Relaxed surfaces of ScZr4N4 (C2/m)

Miller indices refer to the conventional cell with roughly a = 10.8 Å, b = 3.2 Å, c = 7.9 Å, beta = 119.5°. A slab's termination, or an adsorbate's site, needn't be the most stable one. Unless it was free, the lattice is the bulk crystal's, which may come from another functional.

A (31-2) slab (20 N, 5 Sc and 20 Zr atoms), relaxed in r2SCAN:
45
Lattice="7.1759 0 0 -0.0517 7.2611 0 0 0 24.3397" pbc="T T F"
N 2.146 0.746 7.483
N 0.664 5.074 7.524
Zr 2.743 5.926 7.536
N 4.951 6.519 7.531
N 6.441 2.201 7.587
Zr 4.362 1.352 7.676
Zr 1.343 2.859 7.67
Zr 5.768 4.431 7.678
Sc 7.114 7.25 7.681
Zr 2.116 0.72 9.806
N 1.388 2.878 9.823
N 4.324 1.439 9.86
Sc 6.444 2.156 9.9
Zr 3.599 3.553 9.928
N 5.719 4.337 9.868
Zr 0.674 5.07 9.896
Zr 4.995 6.552 9.893
N 7.104 7.257 9.872
Zr 4.326 1.452 12.148
N 6.426 2.161 12.148
Zr 1.374 2.935 12.067
N 3.585 3.604 12.169
Sc 5.712 4.33 12.17
N 0.663 5.055 12.171
N 4.998 6.498 12.191
Zr 7.098 7.208 12.192
Zr 2.874 5.724 12.272
Zr 6.429 2.107 14.446
Zr 3.575 3.589 14.443
Zr 0.65 5.106 14.412
Sc 4.98 6.503 14.439
Zr 2.183 0.678 14.533
N 4.32 1.402 14.468
N 5.706 4.322 14.471
N 2.86 5.781 14.516
N 7.1 7.22 14.48
Zr 7.114 0.046 16.663
Sc 4.31 1.41 16.659
Zr 5.656 4.228 16.662
Zr 2.905 5.8 16.669
N 6.473 2.141 16.809
Zr 1.506 2.734 16.804
N 3.584 3.586 16.816
N 4.983 6.458 16.753
N 2.153 0.652 16.856

A (31-2) slab with N2ScZr4 beyond the crystal's formula (38 N, 10 Sc and 40 Zr atoms), relaxed in r2SCAN:
88
Lattice="7.2612 0 0 0.1021 14.3514 0 0 0 24.3397" pbc="T T F"
N 6.532 2.183 7.539
Zr 5.963 4.369 7.533
N 0.784 5.03 7.481
N 5.137 6.489 7.524
N 6.587 9.343 7.534
N 0.836 12.223 7.453
N 5.164 13.675 7.518
N 2.211 0.732 7.596
Zr 5.981 11.584 7.563
Sc 7.244 0.012 7.678
Zr 4.436 1.392 7.675
Zr 1.375 2.815 7.688
Zr 2.959 5.664 7.677
Sc 7.22 7.148 7.678
Zr 4.538 8.61 7.667
Zr 1.386 10.1 7.653
Zr 2.964 13.011 7.672
Zr 0.773 5.069 9.792
N 2.922 5.771 9.836
Zr 0.817 12.23 9.792
N 2.973 12.956 9.829
N 7.258 0.034 9.87
Sc 2.163 0.724 9.902
N 4.347 1.44 9.868
Zr 6.565 2.144 9.897
N 1.454 2.843 9.879
Zr 3.571 3.562 9.93
Zr 5.099 6.472 9.885
N 7.294 7.19 9.886
Sc 2.21 7.903 9.937
N 4.414 8.605 9.876
Zr 6.625 9.304 9.875
N 1.505 10.01 9.863
Zr 3.616 10.714 9.897
Zr 5.168 13.653 9.887
N 2.168 0.729 12.146
Zr 2.979 5.777 12.073
N 2.214 7.904 12.145
Zr 1.524 10.026 12.147
Zr 3.034 12.952 12.056
Zr 7.209 0.028 12.176
Sc 4.34 1.433 12.17
N 6.512 2.137 12.193
Zr 1.47 2.838 12.164
N 3.624 3.568 12.182
N 5.099 6.471 12.172
Zr 7.258 7.191 12.193
Sc 4.391 8.609 12.17
N 6.568 9.313 12.195
N 3.683 10.746 12.167
N 5.158 13.65 12.157
Zr 5.748 4.266 12.284
Zr 5.803 11.441 12.267
Zr 2.114 0.722 14.442
Sc 6.516 2.142 14.437
Zr 5.166 6.503 14.443
Sc 6.572 9.315 14.403
Zr 5.211 13.655 14.41
N 7.226 0.023 14.46
N 4.333 1.426 14.471
N 1.422 2.833 14.47
Zr 3.614 3.565 14.453
N 5.81 4.261 14.511
Zr 0.704 4.987 14.547
N 7.277 7.207 14.476
Zr 2.157 7.913 14.464
N 4.368 8.613 14.464
N 1.488 10.028 14.453
Zr 3.683 10.746 14.455
N 5.86 11.446 14.504
Zr 0.748 12.148 14.548
Zr 0.043 0.051 16.652
Zr 4.244 1.474 16.665
N 6.469 2.134 16.744
Sc 1.436 2.854 16.661
Zr 5.818 4.206 16.668
Zr 0.135 7.118 16.687
Zr 4.244 8.607 16.672
Sc 1.562 10.069 16.661
Zr 5.823 11.554 16.663
N 2.148 0.683 16.801
N 3.618 3.543 16.822
Zr 2.801 5.633 16.776
N 2.195 7.874 16.805
N 3.645 10.728 16.815
Zr 2.819 12.848 16.807
N 0.685 4.995 16.887
N 0.737 12.187 16.859

A (31-2) slab with ScZr4 beyond the crystal's formula (36 N, 10 Sc and 40 Zr atoms), relaxed in r2SCAN:
86
Lattice="7.1759 0 0 -0.1033 14.5221 0 0 0 24.3397" pbc="T T F"
N 2.095 7.999 7.444
N 2.141 0.771 7.501
N 0.662 5.068 7.53
Zr 2.777 5.909 7.532
N 4.959 6.512 7.522
N 0.591 12.363 7.465
N 4.902 13.837 7.487
N 6.444 2.212 7.599
Zr 5.664 11.835 7.574
Zr 2.686 13.186 7.559
Sc 7.174 0.019 7.685
Zr 4.347 1.367 7.67
Zr 1.335 2.875 7.679
Zr 5.752 4.41 7.695
Sc -0.026 7.155 7.656
Zr 4.222 8.605 7.658
Zr 1.362 10.197 7.677
Zr 2.113 0.737 9.811
N 4.315 1.451 9.85
N 1.382 2.883 9.835
Zr 2.069 8.006 9.768
N 1.303 10.143 9.83
N 7.155 0.023 9.879
Sc 6.442 2.149 9.908
Zr 3.587 3.565 9.942
N 5.725 4.341 9.873
Zr 0.689 5.082 9.896
Zr 4.978 6.557 9.882
N 7.106 7.232 9.881
N 4.286 8.702 9.865
Sc 6.415 9.328 9.933
Zr 3.5 10.786 9.868
Zr 0.65 12.344 9.86
Zr 4.918 13.827 9.88
Zr 1.318 10.211 12.047
Zr 1.372 2.95 12.085
Sc 5.72 4.334 12.066
Zr 4.266 8.715 12.145
N 6.375 9.408 12.146
N 3.531 10.85 12.149
N 0.601 12.32 12.143
Zr 4.327 1.461 12.163
N 6.439 2.166 12.156
N 3.596 3.601 12.197
N 0.666 5.071 12.191
N 4.998 6.512 12.194
Zr 7.106 7.205 12.195
N 4.933 13.755 12.183
Zr 7.046 14.46 12.177
Zr 2.878 5.709 12.293
Sc 5.652 11.586 12.273
Zr 2.825 12.971 12.255
Sc 4.957 6.593 14.406
Zr 3.507 10.839 14.443
Zr 0.609 12.356 14.398
Sc 4.931 13.771 14.432
Zr 2.187 0.661 14.529
N 4.32 1.375 14.46
Zr 6.454 2.094 14.46
Zr 3.546 3.576 14.479
Zr 0.697 5.134 14.471
N 2.894 5.777 14.51
N 7.086 7.218 14.475
N 4.267 8.688 14.458
Zr 6.394 9.363 14.458
N 5.647 11.579 14.466
N 2.815 13.037 14.504
N 7.057 14.469 14.49
Zr 2.127 7.914 14.572
Zr 5.621 11.511 16.645
Zr 7.129 0.031 16.669
Sc 4.301 1.379 16.654
Zr 2.835 5.723 16.663
Zr -0.026 7.315 16.681
Sc 4.222 8.765 16.684
Zr 2.862 13.045 16.66
N 4.929 13.708 16.74
N 2.159 0.627 16.838
Zr 1.511 2.734 16.78
Zr 5.708 4.085 16.766
N 6.414 9.409 16.817
Zr 1.419 10.011 16.807
N 3.535 10.852 16.81
N 6.471 2.083 16.853
N 3.605 3.557 16.874
N 2.101 7.921 16.896

A (31-2) slab with N2ScZr4 beyond the crystal's formula (18 N, 5 Sc and 20 Zr atoms), relaxed in r2SCAN:
43
Lattice="7.1759 0 0 -0.0517 7.2611 0 0 0 24.3397" pbc="T T F"
N 2.113 0.751 7.457
N 0.628 5.084 7.52
N 4.958 6.52 7.542
Zr 2.75 5.902 7.556
Zr 4.241 1.328 7.657
Zr 1.453 2.924 7.673
Zr 5.697 4.472 7.666
Sc -0.024 7.164 7.667
Zr 2.099 0.74 9.783
N 1.375 2.881 9.837
N 4.326 1.431 9.873
Sc 6.43 2.156 9.937
Zr 3.603 3.536 9.906
N 5.705 4.35 9.878
Zr 0.662 5.051 9.88
Zr 4.993 6.558 9.878
N 7.097 7.243 9.88
N 6.435 2.158 12.145
Zr 1.384 2.941 12.06
Zr 4.317 1.449 12.158
N 3.579 3.603 12.178
Sc 5.712 4.33 12.17
N 0.669 5.056 12.161
N 4.989 6.502 12.195
Zr 7.107 7.21 12.181
Zr 2.865 5.718 12.28
Zr 0.645 5.124 14.434
Sc 4.994 6.504 14.403
N 4.327 1.416 14.46
Zr 6.431 2.101 14.462
Zr 3.586 3.608 14.46
N 5.719 4.309 14.462
N 2.873 5.778 14.502
N 7.099 7.229 14.466
Zr 2.201 0.658 14.557
Zr 0.058 0.071 16.683
Sc 4.272 1.495 16.673
Zr 5.727 4.187 16.674
Zr 2.795 5.735 16.667
N 6.466 2.139 16.798
Zr 1.498 2.758 16.784
N 3.62 3.576 16.82
N 2.186 0.648 16.883
